Relaxed surfaces of Rh2PtGe3 (Pnma)

Miller indices refer to the conventional cell with roughly a = 16.8 Å, b = 3.5 Å, c = 6.3 Å. A slab's termination, or an adsorbate's site, needn't be the most stable one. Unless it was free, the lattice is the bulk crystal's, which may come from another functional.

A (011) slab (48 Ge, 16 Pt and 32 Rh atoms), relaxed in r2SCAN:
96
Lattice="7.2373 0 0 0 16.7525 0 0 0 25.5851" pbc="T T F"
Ge 4.758 3.797 7.354
Ge 1.139 4.579 7.354
Ge 1.19 10.098 7.435
Ge 4.809 15.03 7.435
Ge 4.748 9.359 7.472
Ge 1.129 15.769 7.472
Rh 6.28 0.051 8.124
Rh 2.655 2.808 8.146
Rh 6.273 5.569 8.146
Rh 2.661 8.325 8.124
Pt 6.284 11.212 8.086
Pt 2.665 13.917 8.086
Pt 6.861 2.818 8.309
Pt 3.243 5.558 8.309
Rh 6.847 8.464 8.336
Rh 3.225 11.096 8.322
Rh 6.843 14.032 8.322
Rh 3.229 16.665 8.336
Ge 1.172 1.095 9.147
Ge 4.715 1.706 9.094
Ge 1.096 6.67 9.094
Ge 4.791 7.281 9.147
Ge 1.134 12.257 9.086
Ge 4.753 12.872 9.086
Ge 2.999 3.865 10.289
Ge 6.617 4.512 10.289
Ge 2.994 9.411 10.254
Ge 6.664 10.049 10.289
Ge 3.046 15.079 10.289
Ge 6.613 15.718 10.254
Rh 4.562 0.024 11.096
Rh 0.943 8.352 11.096
Pt 4.537 11.171 11.108
Pt 0.919 13.958 11.108
Rh 0.935 2.801 11.152
Rh 4.553 5.575 11.152
Rh 1.435 11.179 11.312
Rh 5.054 13.949 11.312
Pt 5.07 2.786 11.402
Pt 1.452 5.591 11.402
Rh 5.05 8.386 11.365
Rh 1.431 16.742 11.365
Ge 2.954 1.674 12.246
Ge 6.573 6.703 12.246
Ge 6.611 12.232 12.236
Ge 2.992 12.896 12.236
Ge 6.625 1.049 12.298
Ge 3.006 7.327 12.298
Ge 1.238 3.856 13.349
Ge 4.857 4.52 13.349
Ge 1.223 9.425 13.287
Ge 4.894 10.05 13.339
Ge 1.276 15.079 13.339
Ge 4.842 15.704 13.287
Rh 2.799 0.01 14.22
Rh 6.417 8.366 14.22
Pt 2.778 11.162 14.183
Pt 6.397 13.967 14.183
Rh 6.413 2.803 14.273
Rh 2.795 5.573 14.273
Rh 6.914 11.178 14.433
Rh 3.295 13.951 14.433
Pt 3.311 2.795 14.478
Pt 6.93 5.581 14.478
Rh 3.287 8.4 14.489
Rh 6.905 16.728 14.489
Ge 4.854 1.034 15.331
Ge 1.184 1.673 15.296
Ge 4.803 6.703 15.296
Ge 1.236 7.342 15.331
Ge 4.85 12.241 15.296
Ge 1.231 12.888 15.296
Ge 6.676 9.471 16.438
Ge 3.058 15.658 16.438
Ge 6.714 3.88 16.499
Ge 3.096 4.496 16.499
Ge 3.134 10.083 16.491
Ge 6.753 15.046 16.491
Rh 1.001 0.087 17.249
Rh 4.62 8.289 17.249
Rh 4.624 2.72 17.263
Rh 1.005 5.656 17.263
Pt 0.987 11.194 17.276
Pt 4.606 13.935 17.276
Rh 5.194 11.184 17.439
Rh 1.575 13.945 17.439
Pt 1.565 2.836 17.499
Pt 5.184 5.541 17.499
Rh 1.569 8.427 17.461
Rh 5.188 16.701 17.461
Ge 3.101 0.983 18.113
Ge 6.659 1.722 18.15
Ge 3.04 6.654 18.15
Ge 6.719 7.393 18.113
Ge 3.091 12.173 18.231
Ge 6.71 12.955 18.231

A (111) slab (48 Ge, 16 Pt and 32 Rh atoms), relaxed in r2SCAN with the first 39 atoms held:
96
Lattice="7.2373 0 0 1.7075 17.032 0 0 0 27.0037" pbc="T T F"
Rh 5.042 6.841 11.151
Ge 3.009 13.597 11.242
Ge 6.573 14.267 11.334
Pt 4.493 9.625 11.352
Rh 1.411 9.582 11.647
Ge 6.547 5.004 11.664
Ge 2.983 5.663 11.816
Pt 8.112 12.377 11.857
Rh 5.029 12.312 12.148
Ge 1.274 2.013 12.226
Ge 4.893 2.705 12.353
Rh 4.514 15.133 12.374
Ge 6.574 10.446 12.678
Rh 8.661 15.051 12.657
Ge 2.955 11.138 12.805
Rh 6.438 0.839 12.883
Pt 3.355 0.775 13.174
Ge 1.247 7.489 13.215
Rh 2.819 3.57 13.384
Ge 4.92 8.148 13.367
Pt 6.974 3.526 13.679
Ge 6.602 15.916 13.697
Ge 2.928 16.586 13.789
Rh 6.425 6.311 13.88
Rh 3.335 6.286 14.174
Ge 8.539 13.043 14.264
Pt 2.786 9.071 14.374
Ge 4.866 13.713 14.356
Ge 4.839 4.449 14.687
Rh 6.941 9.027 14.669
Ge 1.276 5.108 14.839
Pt 6.405 11.822 14.879
Ge 6.804 1.459 15.248
Rh 3.322 11.758 15.17
Ge 3.186 2.151 15.375
Rh 2.807 14.578 15.396
Ge 4.867 9.892 15.7
Rh 6.953 14.496 15.68
Ge 1.248 10.584 15.827
Ge 4.686 8.483 7.488
Ge 1.158 9.236 7.586
Rh 2.61 7.343 7.937
Pt 3.057 4.571 8.046
Rh 6.786 7.456 8.201
Pt 6.243 10.202 8.425
Ge 0.93 5.537 8.537
Ge 4.78 14.079 8.459
Rh 3.197 10.058 8.622
Ge 8.339 14.8 8.625
Ge 4.798 6.089 8.766
Pt 2.635 12.861 8.892
Ge 3.038 2.434 9.189
Rh 6.813 12.939 9.152
Ge 6.625 3.213 9.299
Rh 6.252 15.712 9.433
Ge 8.34 11.039 9.607
Rh 3.197 15.533 9.631
Ge 4.727 11.663 9.726
Rh 0.922 1.392 9.952
Pt 5.105 1.374 10.134
Ge 2.96 8.035 10.213
Rh 4.564 4.129 10.394
Ge 6.642 8.672 10.388
Pt 1.431 4.096 10.629
Ge 2.979 0.131 10.704
Ge 8.375 16.55 10.653
Rh 0.901 6.842 10.87
Rh 4.727 0.26 15.997
Pt 1.639 0.243 16.171
Ge 6.721 6.933 16.293
Ge 3.163 7.564 16.439
Rh 1.121 2.995 16.514
Pt 5.235 2.948 16.673
Ge 4.883 15.371 16.668
Ge 8.451 16.043 16.788
Rh 4.662 5.697 16.88
Rh 1.596 5.753 17.113
Ge 6.803 12.486 17.346
Pt 1.026 8.52 17.426
Ge 3.108 13.092 17.412
Ge 3.119 3.977 17.618
Rh 5.239 8.476 17.602
Ge 6.734 4.679 17.806
Pt 4.656 11.234 17.928
Rh 1.621 11.215 18.109
Ge 5.04 1.081 18.402
Rh 8.295 14.109 18.419
Ge 1.579 1.558 18.492
Ge 3.133 9.317 18.525
Rh 5.252 13.948 18.589
Ge 6.751 10.095 18.667
Rh 4.739 16.723 18.797
Rh 6.786 2.609 19.001
Pt 8.882 16.792 19.12
Ge 3.17 14.849 19.42
Ge 6.744 15.591 19.566

A (001) slab (24 Ge, 8 Pt and 16 Rh atoms), relaxed in r2SCAN:
48
Lattice="3.5153 0 0 0 16.7525 0 0 0 26.1085" pbc="T T F"
Ge 2.636 15.121 7.294
Ge 2.636 3.823 7.365
Ge 2.636 9.542 7.48
Pt 0.879 5.534 8.107
Rh 0.879 11.14 8.107
Rh 0.879 16.702 8.07
Rh 0.879 2.775 8.604
Rh 0.879 8.334 8.562
Pt 0.879 13.933 8.564
Ge 2.636 1.046 9.356
Ge 2.636 6.708 9.41
Ge 2.636 12.295 9.386
Ge 0.879 10.032 10.326
Ge 0.879 4.467 10.398
Ge 0.879 15.684 10.368
Pt 2.636 2.776 11.182
Rh 2.636 8.384 11.19
Rh 2.636 13.955 11.226
Rh 2.636 0.009 11.733
Rh 2.636 5.571 11.717
Pt 2.636 11.157 11.748
Ge 0.879 7.32 12.547
Ge 0.879 1.66 12.612
Ge 0.879 12.888 12.575
Ge 2.636 3.864 13.534
Ge 2.636 15.092 13.496
Ge 2.636 9.433 13.562
Pt 0.879 5.595 14.36
Rh 0.879 11.181 14.391
Rh 0.879 16.743 14.376
Rh 0.879 2.798 14.882
Rh 0.879 8.369 14.918
Pt 0.879 13.977 14.927
Ge 2.636 1.068 15.741
Ge 2.636 12.286 15.711
Ge 2.636 6.721 15.783
Ge 0.879 4.457 16.722
Ge 0.879 10.044 16.698
Ge 0.879 15.706 16.753
Pt 2.636 2.819 17.544
Rh 2.636 8.418 17.546
Rh 2.636 13.978 17.505
Rh 2.636 0.051 18.038
Rh 2.636 5.613 18.001
Pt 2.636 11.219 18.001
Ge 0.879 7.21 18.629
Ge 0.879 12.929 18.744
Ge 0.879 1.632 18.814

A (301) slab (36 Ge, 12 Pt and 24 Rh atoms), relaxed in r2SCAN:
72
Lattice="3.5153 0 0 0 25.3149 0 0 0 26.032" pbc="T T F"
Ge 0.879 6.807 7.25
Ge 0.879 23.698 7.243
Ge 0.879 15.243 7.351
Ge 0.879 20.047 7.84
Ge 0.879 3.189 7.888
Ge 0.879 11.635 7.908
Pt 2.636 5.044 8.013
Rh 2.636 13.442 7.963
Rh 2.636 21.874 7.999
Rh 0.879 0.72 8.141
Pt 0.879 9.177 8.134
Rh 0.879 17.572 8.2
Rh 2.636 2.625 9.638
Ge 2.636 0.185 9.734
Rh 0.879 6.756 9.738
Rh 2.636 11.038 9.676
Rh 0.879 15.156 9.745
Pt 2.636 19.468 9.652
Pt 0.879 23.628 9.697
Ge 2.636 8.528 9.755
Ge 2.636 16.947 9.777
Ge 2.636 13.459 10.387
Ge 2.636 21.903 10.44
Ge 2.636 5.033 10.498
Ge 0.879 2.912 11.377
Ge 0.879 11.357 11.416
Ge 0.879 19.789 11.464
Ge 0.879 7.776 12.037
Ge 0.879 24.722 12.02
Rh 2.636 1.144 12.125
Pt 2.636 9.605 12.147
Ge 0.879 16.299 12.052
Rh 2.636 18.032 12.129
Rh 0.879 5.331 12.219
Pt 0.879 13.794 12.218
Rh 0.879 22.224 12.171
Rh 2.636 7.297 13.813
Pt 2.636 24.149 13.814
Pt 0.879 3.023 13.885
Rh 0.879 11.484 13.907
Rh 2.636 15.719 13.861
Rh 0.879 19.911 13.903
Ge 2.636 4.852 13.995
Ge 2.636 13.221 14.012
Ge 2.636 21.644 13.98
Ge 2.636 1.271 14.616
Ge 2.636 18.154 14.569
Ge 2.636 9.716 14.655
Ge 0.879 7.595 15.534
Ge 0.879 16.04 15.592
Ge 0.879 24.484 15.645
Ge 0.879 4.1 16.277
Rh 2.636 5.872 16.294
Ge 0.879 12.444 16.298
Pt 2.636 14.315 16.335
Ge 0.879 20.996 16.255
Rh 2.636 22.787 16.287
Rh 0.879 1.59 16.356
Rh 0.879 10.003 16.394
Pt 0.879 18.475 16.38
Rh 2.636 20.371 17.832
Pt 2.636 3.451 17.898
Rh 2.636 11.909 17.891
Pt 0.879 7.584 18.019
Rh 0.879 16.069 18.033
Ge 2.636 0.993 18.124
Ge 2.636 9.439 18.144
Rh 0.879 24.501 18.069
Ge 2.636 17.896 18.192
Ge 2.636 22.7 18.681
Ge 2.636 5.821 18.782
Ge 2.636 14.245 18.789
